Relaxed structures from a DFT study of MoO(OH) adsorbed on Mo(321)

They can include metastable forms and reference structures, such as a clean host or a free molecule. Learned potentials proposed many of the starting structures, and made any amorphous part.

A slab (HMo67O2), relaxed in rev-vdW-DF2 with the first 30 atoms held:
70
Lattice="9.9571 0 0 -1.9914 11.1768 0 0 0 25" pbc="T T F"
Mo 0 0 6
Mo 7.966 1.863 6
Mo 5.974 3.726 6
Mo 3.983 5.588 6
Mo 1.991 7.451 6
Mo 0 9.314 6
Mo 2.987 0.532 6.841
Mo 0.996 2.395 6.841
Mo 8.961 4.258 6.841
Mo 6.97 6.121 6.841
Mo 4.978 7.983 6.841
Mo 2.987 9.846 6.841
Mo 5.974 1.065 7.683
Mo 3.983 2.927 7.683
Mo 1.991 4.79 7.683
Mo 0 6.653 7.683
Mo 7.966 8.516 7.683
Mo 5.974 10.379 7.683
Mo 8.961 1.597 8.525
Mo 6.97 3.46 8.525
Mo 4.978 5.322 8.525
Mo 2.987 7.185 8.525
Mo 0.996 9.048 8.525
Mo -0.996 10.911 8.525
Mo 3.983 0.266 9.366
Mo 1.991 2.129 9.366
Mo 0 3.992 9.366
Mo 7.966 5.854 9.366
Mo 5.974 7.717 9.366
Mo 3.983 9.58 9.366
Mo 6.991 0.794 10.22
Mo 4.995 2.652 10.222
Mo 2.997 4.515 10.184
Mo 1.009 6.389 10.216
Mo -0.977 8.244 10.219
Mo 6.987 10.108 10.219
Mo 0.043 1.304 11.071
Mo 7.998 3.18 11.072
Mo 6.025 5.026 11.053
Mo 4.017 6.897 11.065
Mo 2.034 8.761 11.06
Mo 0.036 10.623 11.069
Mo 3.019 1.858 11.922
Mo 1.02 3.727 11.862
Mo -0.959 5.576 11.909
Mo 7.007 7.413 11.913
Mo 5.012 9.292 11.905
Mo 3.026 11.154 11.91
Mo 4.001 4.258 12.743
Mo 7.984 0.523 12.779
Mo 6.032 2.378 12.827
Mo 1.984 6.096 12.752
Mo 0.001 8.008 12.781
Mo 7.974 9.824 12.765
Mo 0.986 1.083 13.477
Mo 9.016 2.941 13.47
Mo 4.915 6.67 13.492
Mo 2.943 8.548 13.488
Mo 0.952 10.378 13.5
Mo 6.982 4.776 13.576
Mo 0.047 5.299 14.231
Mo 7.945 7.182 14.228
Mo 5.935 9.011 14.211
Mo 4.017 1.543 14.288
Mo 1.942 3.493 14.338
Mo 3.947 10.879 14.252
Mo 4.854 3.99 15.055
O 3.312 2.913 15.697
O 6.571 4.919 15.719
H 7.207 4.341 16.188

A slab (HMo67O2), relaxed in rev-vdW-DF2 with the first 30 atoms held:
70
Lattice="9.9571 0 0 -1.9914 11.1768 0 0 0 25" pbc="T T F"
Mo 0 0 6
Mo 7.966 1.863 6
Mo 5.974 3.726 6
Mo 3.983 5.588 6
Mo 1.991 7.451 6
Mo 0 9.314 6
Mo 2.987 0.532 6.841
Mo 0.996 2.395 6.841
Mo 8.961 4.258 6.841
Mo 6.97 6.121 6.841
Mo 4.978 7.983 6.841
Mo 2.987 9.846 6.841
Mo 5.974 1.065 7.683
Mo 3.983 2.927 7.683
Mo 1.991 4.79 7.683
Mo 0 6.653 7.683
Mo 7.966 8.516 7.683
Mo 5.974 10.379 7.683
Mo 8.961 1.597 8.525
Mo 6.97 3.46 8.525
Mo 4.978 5.322 8.525
Mo 2.987 7.185 8.525
Mo 0.996 9.048 8.525
Mo -0.996 10.911 8.525
Mo 3.983 0.266 9.366
Mo 1.991 2.129 9.366
Mo 0 3.992 9.366
Mo 7.966 5.854 9.366
Mo 5.974 7.717 9.366
Mo 3.983 9.58 9.366
Mo 6.987 0.795 10.219
Mo 4.999 2.657 10.219
Mo 3.003 4.514 10.222
Mo 1.005 6.378 10.184
Mo -0.983 8.252 10.215
Mo 6.989 10.107 10.219
Mo 0.036 1.31 11.069
Mo 8.009 3.167 11.071
Mo 6.006 5.043 11.071
Mo 4.033 6.89 11.053
Mo 2.025 8.76 11.064
Mo 0.042 10.624 11.06
Mo 3.025 1.84 11.91
Mo 1.027 3.721 11.922
Mo -0.972 5.59 11.862
Mo 7.006 7.439 11.909
Mo 5.015 9.276 11.913
Mo 3.02 11.155 11.905
Mo 2.009 6.121 12.741
Mo 7.973 0.51 12.765
Mo 5.992 2.386 12.778
Mo 4.04 4.241 12.827
Mo -0.008 7.959 12.752
Mo 7.967 9.871 12.781
Mo 0.952 1.065 13.499
Mo 8.951 2.946 13.477
Mo 7.024 4.803 13.469
Mo 2.922 8.533 13.491
Mo 0.951 10.41 13.488
Mo 4.99 6.638 13.574
Mo 8.012 7.162 14.23
Mo 5.953 9.045 14.227
Mo 3.943 10.873 14.211
Mo 3.946 1.565 14.252
Mo 2.026 3.407 14.288
Mo -0.05 5.356 14.338
Mo 2.864 5.856 15.054
O 1.321 4.777 15.697
O 4.581 6.786 15.718
H 5.215 6.207 16.188

A slab (HMo67O2), relaxed in rev-vdW-DF2 with the first 30 atoms held:
70
Lattice="9.9571 0 0 -1.9914 11.1768 0 0 0 25" pbc="T T F"
Mo 0 0 6
Mo 7.966 1.863 6
Mo 5.974 3.726 6
Mo 3.983 5.588 6
Mo 1.991 7.451 6
Mo 0 9.314 6
Mo 2.987 0.532 6.841
Mo 0.996 2.395 6.841
Mo 8.961 4.258 6.841
Mo 6.97 6.121 6.841
Mo 4.978 7.983 6.841
Mo 2.987 9.846 6.841
Mo 5.974 1.065 7.683
Mo 3.983 2.927 7.683
Mo 1.991 4.79 7.683
Mo 0 6.653 7.683
Mo 7.966 8.516 7.683
Mo 5.974 10.379 7.683
Mo 8.961 1.597 8.525
Mo 6.97 3.46 8.525
Mo 4.978 5.322 8.525
Mo 2.987 7.185 8.525
Mo 0.996 9.048 8.525
Mo -0.996 10.911 8.525
Mo 3.983 0.266 9.366
Mo 1.991 2.129 9.366
Mo 0 3.992 9.366
Mo 7.966 5.854 9.366
Mo 5.974 7.717 9.366
Mo 3.983 9.58 9.366
Mo 6.986 0.789 10.222
Mo 4.988 2.652 10.184
Mo 3.001 4.527 10.215
Mo 1.015 6.381 10.219
Mo -0.978 8.246 10.219
Mo 6.991 10.108 10.219
Mo 0.032 1.317 11.072
Mo 8.017 3.164 11.053
Mo 6.008 5.034 11.064
Mo 4.026 6.898 11.06
Mo 2.028 8.761 11.069
Mo 0.043 10.619 11.071
Mo 3.011 1.864 11.862
Mo 1.033 3.713 11.909
Mo -0.959 5.55 11.913
Mo 7.003 7.429 11.905
Mo 5.017 9.291 11.91
Mo 3.019 11.172 11.922
Mo 5.993 2.396 12.742
Mo 8.024 0.516 12.827
Mo 3.975 4.234 12.752
Mo 1.993 6.145 12.781
Mo 0.008 7.961 12.765
Mo 7.983 9.837 12.779
Mo 1.051 1.078 13.47
Mo 6.906 4.807 13.492
Mo 4.934 6.685 13.488
Mo 2.944 8.516 13.5
Mo 0.986 10.397 13.478
Mo 8.973 2.914 13.575
Mo 2.038 3.437 14.23
Mo -0.02 5.32 14.228
Mo 7.927 7.148 14.211
Mo 3.933 1.631 14.338
Mo 5.938 9.016 14.252
Mo 4.017 10.858 14.288
Mo 6.847 2.128 15.055
O 5.304 1.051 15.697
O 8.564 3.056 15.718
H 9.199 2.478 16.188

A slab (HMo67O2), relaxed in rev-vdW-DF2 with the first 30 atoms held:
70
Lattice="9.9571 0 0 -1.9914 11.1768 0 0 0 25" pbc="T T F"
Mo 0 0 6
Mo 7.966 1.863 6
Mo 5.974 3.726 6
Mo 3.983 5.588 6
Mo 1.991 7.451 6
Mo 0 9.314 6
Mo 2.987 0.532 6.841
Mo 0.996 2.395 6.841
Mo 8.961 4.258 6.841
Mo 6.97 6.121 6.841
Mo 4.978 7.983 6.841
Mo 2.987 9.846 6.841
Mo 5.974 1.065 7.683
Mo 3.983 2.927 7.683
Mo 1.991 4.79 7.683
Mo 0 6.653 7.683
Mo 7.966 8.516 7.683
Mo 5.974 10.379 7.683
Mo 8.961 1.597 8.525
Mo 6.97 3.46 8.525
Mo 4.978 5.322 8.525
Mo 2.987 7.185 8.525
Mo 0.996 9.048 8.525
Mo -0.996 10.911 8.525
Mo 3.983 0.266 9.366
Mo 1.991 2.129 9.366
Mo 0 3.992 9.366
Mo 7.966 5.854 9.366
Mo 5.974 7.717 9.366
Mo 3.983 9.58 9.366
Mo 6.988 0.793 10.219
Mo 4.995 2.654 10.221
Mo 2.997 4.515 10.185
Mo 1.01 6.385 10.218
Mo -0.972 8.248 10.22
Mo 6.984 10.108 10.215
Mo 0.037 1.311 11.072
Mo 8.001 3.177 11.062
Mo 6.017 5.039 11.082
Mo 4.016 6.899 11.062
Mo 2.04 8.759 11.063
Mo 0.04 10.62 11.062
Mo 3.007 1.85 11.916
Mo 1.006 3.727 11.865
Mo -0.945 5.585 11.897
Mo 7.009 7.424 11.923
Mo 5.017 9.296 11.911
Mo 3.02 11.146 11.903
Mo 3.979 4.259 12.726
Mo 7.984 0.538 12.769
Mo 6.002 2.378 12.838
Mo 2.006 6.116 12.753
Mo 0.004 8.005 12.8
Mo 7.987 9.845 12.761
Mo 0.982 1.079 13.485
Mo 8.981 2.948 13.486
Mo 7.004 4.733 13.543
Mo 2.964 8.521 13.498
Mo 0.952 10.396 13.494
Mo 4.939 6.722 13.589
Mo 0.048 5.288 14.231
Mo 7.946 7.192 14.207
Mo 5.958 9.122 14.219
Mo 3.928 10.906 14.249
Mo 4.036 1.534 14.273
Mo 1.927 3.521 14.304
Mo 4.756 4.136 15.014
O 5.988 5.671 15.093
O 3.321 2.807 15.875
H 3.192 2.503 16.791

A slab (HMo67O2), relaxed in rev-vdW-DF2 with the first 30 atoms held:
70
Lattice="9.9571 0 0 -1.9914 11.1768 0 0 0 25" pbc="T T F"
Mo 0 0 6
Mo 7.966 1.863 6
Mo 5.974 3.726 6
Mo 3.983 5.588 6
Mo 1.991 7.451 6
Mo 0 9.314 6
Mo 2.987 0.532 6.841
Mo 0.996 2.395 6.841
Mo 8.961 4.258 6.841
Mo 6.97 6.121 6.841
Mo 4.978 7.983 6.841
Mo 2.987 9.846 6.841
Mo 5.974 1.065 7.683
Mo 3.983 2.927 7.683
Mo 1.991 4.79 7.683
Mo 0 6.653 7.683
Mo 7.966 8.516 7.683
Mo 5.974 10.379 7.683
Mo 8.961 1.597 8.525
Mo 6.97 3.46 8.525
Mo 4.978 5.322 8.525
Mo 2.987 7.185 8.525
Mo 0.996 9.048 8.525
Mo -0.996 10.911 8.525
Mo 3.983 0.266 9.366
Mo 1.991 2.129 9.366
Mo 0 3.992 9.366
Mo 7.966 5.854 9.366
Mo 5.974 7.717 9.366
Mo 3.983 9.58 9.366
Mo 6.979 0.79 10.185
Mo 4.993 2.66 10.218
Mo 3.012 4.522 10.22
Mo 1.01 6.382 10.215
Mo -0.978 8.245 10.219
Mo 6.986 10.105 10.221
Mo 0.043 1.314 11.083
Mo 8 3.174 11.063
Mo 6.023 5.034 11.063
Mo 4.023 6.894 11.062
Mo 2.028 8.762 11.072
Mo 0.035 10.629 11.062
Mo 4.989 0.001 11.865
Mo 3.038 1.859 11.898
Mo 1.035 3.698 11.924
Mo -0.957 5.571 11.911
Mo 7.003 7.421 11.904
Mo 4.998 9.302 11.916
Mo 7.961 0.533 12.725
Mo 5.989 2.391 12.753
Mo 3.987 4.28 12.8
Mo 2.013 6.12 12.761
Mo 0.018 7.989 12.769
Mo 7.993 9.831 12.839
Mo 1.03 1.008 13.545
Mo 6.947 4.795 13.498
Mo 4.934 6.671 13.494
Mo 2.974 8.529 13.485
Mo 1.015 10.4 13.487
Mo 8.923 2.996 13.59
Mo 4.031 1.564 14.232
Mo 1.975 3.469 14.208
Mo -0.015 5.395 14.219
Mo 7.911 7.181 14.249
Mo 6.027 8.986 14.273
Mo 3.919 10.974 14.305
Mo 8.735 0.406 15.015
O 0.009 1.939 15.095
O 5.308 10.256 15.877
H 5.184 9.945 16.791
